Relaxed structures: Fm-3m MgO(100) on P63/mmc SrAgP(10-14)

8 cells of MgO(100) on 1 of SrAgP(10-14), with [001] along [1-210]; the film is strained by +5.0% and +3.4% in the plane and −2.0% along its normal. The learned potential PET-MAD placed the film on the substrate, for up to three pairs of terminations. DFT then relaxed up to 6 Å on each side of the interface, with the rest of the substrate held and the rest of the film rigid, and the same atoms of each slab alone.

The interface (26 Ag, 72 Mg, 72 O, 26 P and 26 Sr atoms), relaxed in r2SCAN+rVV10:
222
Lattice="4.394 0 0 0 17.3138 0 0 0 56" pbc="T T F"
Ag 2.199 5.796 6.929
P 0 6.056 7.78
Sr 4.389 3.096 8.335
Sr 4.391 11.581 8.391
Ag 0.002 8.439 8.513
P 0.002 17.194 8.982
Ag 2.2 1.007 9.267
P 2.198 9.706 9.264
Sr 2.198 15.29 9.909
Sr 2.196 6.465 9.967
P 2.198 3.276 10.614
Ag 2.197 11.954 10.563
P 4.393 13.056 11.139
Ag 0.002 4.425 11.208
Sr 4.393 1.191 11.767
Sr 4.392 9.769 11.751
Ag 0.002 15.3 12.343
P 0 6.638 12.427
Ag 2.197 7.733 12.977
P 2.197 16.389 12.977
Sr 2.197 4.519 13.582
Sr 2.197 13.176 13.582
Ag 2.197 1.306 14.186
P 2.197 9.963 14.186
P 0 2.421 14.791
Ag 0 11.078 14.791
Sr 0 7.865 15.395
Sr 0 16.521 15.395
Ag 0 4.651 16
P 0 13.308 16
P 2.197 5.766 16.604
Ag 2.197 14.423 16.604
Sr 2.197 2.553 17.209
Sr 2.197 11.21 17.209
Ag 2.197 7.997 17.813
P 2.197 16.654 17.813
Ag 0 0.455 18.418
P 0 9.112 18.418
Sr 0 5.898 19.022
Sr 0 14.555 19.022
P 0 2.685 19.627
Ag 0 11.342 19.627
Ag 2.197 3.8 20.231
P 2.197 12.457 20.231
Sr 2.197 0.587 20.836
Sr 2.197 9.244 20.836
P 2.197 6.03 21.44
Ag 2.197 14.687 21.44
Ag 0 7.146 22.045
P 0 15.803 22.045
Sr 0 3.932 22.649
Sr 0 12.589 22.649
Ag 0 0.719 23.254
P 0 9.376 23.254
P 2.197 1.834 23.858
Ag 2.197 10.491 23.858
Sr 2.197 7.278 24.463
Sr 2.197 15.935 24.463
Ag 2.197 4.064 25.067
P 2.197 12.721 25.067
P 0 5.185 25.553
Ag 0 13.824 25.708
Sr 4.393 1.971 26.304
Sr 4.393 10.59 26.303
Ag 4.393 7.34 26.982
P 4.392 16.025 27.028
P 2.196 8.612 27.412
Ag 2.195 17.134 27.555
Sr 2.195 5.213 27.833
Sr 2.196 13.814 28.131
Ag 2.195 10.809 28.814
P 2.195 2.049 28.865
P 4.392 11.935 29.356
Ag 4.392 3.351 29.463
P 4.392 5.847 29.756
Sr 4.391 8.817 29.776
Sr 4.391 0.198 29.859
Ag 2.195 6.333 30.55
O 4.384 0.199 32.441
O 4.385 8.876 32.472
Mg 4.384 11.143 32.494
Mg 4.385 6.604 32.641
O 2.187 11.036 32.647
Mg 2.187 13.164 32.619
O 2.187 15.399 32.585
Mg 2.188 0.237 32.706
O 2.187 2.339 32.713
Mg 4.384 2.434 32.705
Mg 2.187 4.454 32.718
Mg 2.188 8.913 32.72
O 4.384 13.242 32.695
Mg 4.384 15.279 32.693
O 4.384 4.479 32.778
O 2.187 6.744 32.785
O 2.187 0.186 34.712
Mg 4.384 0.199 34.729
O 4.384 2.305 34.744
O 4.384 6.725 34.733
O 2.187 8.89 34.723
Mg 4.384 8.889 34.68
Mg 2.187 11.048 34.688
O 4.384 11.026 34.688
O 2.187 13.216 34.71
Mg 4.384 13.164 34.711
Mg 2.187 15.343 34.703
O 4.384 15.399 34.709
Mg 2.187 2.364 34.75
O 2.187 4.518 34.768
Mg 4.384 4.546 34.766
Mg 2.187 6.707 34.759
Mg 2.187 0.193 36.782
O 4.384 0.195 36.781
O 2.187 2.353 36.789
Mg 4.384 2.357 36.787
Mg 2.187 4.535 36.793
O 4.384 4.529 36.792
O 2.187 6.709 36.79
Mg 4.384 6.724 36.779
Mg 2.187 8.885 36.773
O 4.384 8.877 36.77
O 2.187 11.041 36.769
Mg 4.384 11.026 36.76
Mg 2.187 13.192 36.77
O 4.384 13.199 36.768
O 2.187 15.357 36.771
Mg 4.384 15.352 36.774
O 2.187 0.208 38.832
Mg 4.384 0.208 38.832
Mg 2.187 2.372 38.832
O 4.384 2.372 38.832
O 2.187 4.536 38.832
Mg 4.384 4.536 38.832
Mg 2.187 6.7 38.832
O 4.384 6.7 38.832
O 2.187 8.865 38.832
Mg 4.384 8.865 38.832
Mg 2.187 11.029 38.832
O 4.384 11.029 38.832
O 2.187 13.193 38.832
Mg 4.384 13.193 38.832
Mg 2.187 15.357 38.832
O 4.384 15.357 38.832
Mg 2.187 0.208 40.883
O 4.384 0.208 40.883
O 2.187 2.372 40.883
Mg 4.384 2.372 40.883
Mg 2.187 4.536 40.883
O 4.384 4.536 40.883
O 2.187 6.7 40.883
Mg 4.384 6.7 40.883
Mg 2.187 8.865 40.883
O 4.384 8.865 40.883
O 2.187 11.029 40.883
Mg 4.384 11.029 40.883
Mg 2.187 13.193 40.883
O 4.384 13.193 40.883
O 2.187 15.357 40.883
Mg 4.384 15.357 40.883
O 2.187 0.208 42.933
Mg 4.384 0.208 42.933
Mg 2.187 2.372 42.933
O 4.384 2.372 42.933
O 2.187 4.536 42.933
Mg 4.384 4.536 42.933
Mg 2.187 6.7 42.933
O 4.384 6.7 42.933
O 2.187 8.865 42.933
Mg 4.384 8.865 42.933
Mg 2.187 11.029 42.933
O 4.384 11.029 42.933
O 2.187 13.193 42.933
Mg 4.384 13.193 42.933
Mg 2.187 15.357 42.933
O 4.384 15.357 42.933
Mg 2.183 0.207 44.988
O 4.383 0.206 44.974
O 2.186 2.37 44.974
Mg 4.38 2.371 44.988
Mg 2.183 4.535 44.988
O 4.383 4.534 44.974
O 2.186 6.699 44.974
Mg 4.38 6.699 44.988
Mg 2.183 8.864 44.988
O 4.383 8.863 44.974
O 2.186 11.027 44.974
Mg 4.38 11.028 44.988
Mg 2.183 13.192 44.988
O 4.383 13.191 44.974
O 2.186 15.356 44.974
Mg 4.38 15.356 44.988
O 2.184 0.205 47.024
Mg 4.386 0.207 47.042
Mg 2.189 2.371 47.042
O 4.381 2.37 47.024
O 2.184 4.534 47.024
Mg 4.386 4.535 47.042
Mg 2.189 6.7 47.042
O 4.381 6.698 47.024
O 2.184 8.862 47.024
Mg 4.386 8.864 47.042
Mg 2.189 11.028 47.042
O 4.381 11.027 47.024
O 2.184 13.191 47.024
Mg 4.386 13.192 47.042
Mg 2.189 15.357 47.042
O 4.381 15.355 47.024
Mg 2.188 0.205 49.084
O 4.383 0.205 49.11
O 2.186 2.369 49.11
Mg 4.385 2.369 49.084
Mg 2.188 4.534 49.084
O 4.383 4.534 49.11
O 2.186 6.698 49.11
Mg 4.385 6.698 49.084
Mg 2.188 8.862 49.084
O 4.383 8.862 49.11
O 2.186 11.026 49.11
Mg 4.385 11.026 49.084
Mg 2.188 13.19 49.084
O 4.383 13.19 49.11
O 2.186 15.355 49.11
Mg 4.385 15.355 49.084

The strained slab of Fm-3m MgO(100) alone (72 Mg and 72 O atoms), relaxed in r2SCAN+rVV10:
144
Lattice="4.394 0 0 0 17.3138 0 0 0 30.24" pbc="T T F"
Mg 2.186 0.206 6.93
O 4.383 0.206 6.882
O 2.186 2.37 6.882
Mg 4.383 2.37 6.93
Mg 2.186 4.534 6.93
O 4.383 4.535 6.882
O 2.186 6.699 6.882
Mg 4.383 6.699 6.93
Mg 2.186 8.863 6.93
O 4.383 8.863 6.882
O 2.186 11.027 6.882
Mg 4.383 11.027 6.93
Mg 2.186 13.191 6.93
O 4.383 13.191 6.882
O 2.186 15.356 6.882
Mg 4.383 15.355 6.93
O 2.186 0.206 8.966
Mg 4.383 0.206 8.957
Mg 2.186 2.37 8.957
O 4.383 2.371 8.966
O 2.186 4.535 8.966
Mg 4.383 4.535 8.957
Mg 2.186 6.699 8.957
O 4.383 6.699 8.966
O 2.186 8.863 8.966
Mg 4.383 8.863 8.957
Mg 2.186 11.027 8.957
O 4.383 11.027 8.966
O 2.186 13.192 8.966
Mg 4.383 13.192 8.957
Mg 2.186 15.356 8.957
O 4.383 15.356 8.966
Mg 2.186 0.207 11.018
O 4.383 0.207 11.015
O 2.186 2.371 11.015
Mg 4.383 2.371 11.018
Mg 2.186 4.535 11.018
O 4.383 4.535 11.015
O 2.186 6.699 11.015
Mg 4.383 6.699 11.018
Mg 2.186 8.864 11.018
O 4.383 8.864 11.015
O 2.186 11.028 11.015
Mg 4.383 11.028 11.018
Mg 2.186 13.192 11.018
O 4.383 13.192 11.015
O 2.186 15.356 11.015
Mg 4.383 15.356 11.018
O 2.186 0.207 13.07
Mg 4.383 0.207 13.07
Mg 2.186 2.371 13.07
O 4.383 2.371 13.07
O 2.186 4.535 13.07
Mg 4.383 4.535 13.07
Mg 2.186 6.7 13.07
O 4.383 6.7 13.07
O 2.186 8.864 13.07
Mg 4.383 8.864 13.07
Mg 2.186 11.028 13.07
O 4.383 11.028 13.07
O 2.186 13.192 13.07
Mg 4.383 13.192 13.07
Mg 2.186 15.357 13.07
O 4.383 15.357 13.07
Mg 2.186 0.207 15.12
O 4.383 0.207 15.12
O 2.186 2.371 15.12
Mg 4.383 2.371 15.12
Mg 2.186 4.535 15.12
O 4.383 4.535 15.12
O 2.186 6.7 15.12
Mg 4.383 6.7 15.12
Mg 2.186 8.864 15.12
O 4.383 8.864 15.12
O 2.186 11.028 15.12
Mg 4.383 11.028 15.12
Mg 2.186 13.192 15.12
O 4.383 13.192 15.12
O 2.186 15.357 15.12
Mg 4.383 15.357 15.12
O 2.186 0.207 17.171
Mg 4.383 0.207 17.171
Mg 2.186 2.371 17.171
O 4.383 2.371 17.171
O 2.186 4.535 17.171
Mg 4.383 4.535 17.171
Mg 2.186 6.7 17.171
O 4.383 6.7 17.171
O 2.186 8.864 17.171
Mg 4.383 8.864 17.171
Mg 2.186 11.028 17.171
O 4.383 11.028 17.171
O 2.186 13.192 17.171
Mg 4.383 13.192 17.171
Mg 2.186 15.357 17.171
O 4.383 15.357 17.171
Mg 2.182 0.206 19.225
O 4.382 0.205 19.212
O 2.185 2.37 19.212
Mg 4.379 2.37 19.225
Mg 2.182 4.534 19.225
O 4.382 4.534 19.212
O 2.185 6.698 19.212
Mg 4.379 6.699 19.225
Mg 2.182 8.863 19.225
O 4.382 8.862 19.212
O 2.185 11.026 19.212
Mg 4.379 11.027 19.225
Mg 2.182 13.191 19.225
O 4.382 13.191 19.212
O 2.185 15.355 19.212
Mg 4.379 15.355 19.225
O 2.183 0.205 21.262
Mg 4.386 0.206 21.28
Mg 2.189 2.371 21.28
O 4.38 2.369 21.262
O 2.183 4.533 21.262
Mg 4.386 4.535 21.28
Mg 2.189 6.699 21.28
O 4.38 6.697 21.262
O 2.183 8.861 21.262
Mg 4.386 8.863 21.28
Mg 2.189 11.027 21.28
O 4.38 11.026 21.262
O 2.183 13.19 21.262
Mg 4.386 13.192 21.28
Mg 2.189 15.356 21.28
O 4.38 15.354 21.262
Mg 2.187 0.204 23.321
O 4.382 0.204 23.347
O 2.185 2.369 23.347
Mg 4.384 2.369 23.321
Mg 2.187 4.533 23.321
O 4.382 4.533 23.347
O 2.185 6.697 23.347
Mg 4.384 6.697 23.321
Mg 2.187 8.861 23.321
O 4.382 8.861 23.347
O 2.186 11.025 23.347
Mg 4.384 11.025 23.321
Mg 2.187 13.19 23.321
O 4.382 13.19 23.347
O 2.186 15.354 23.347
Mg 4.384 15.354 23.321
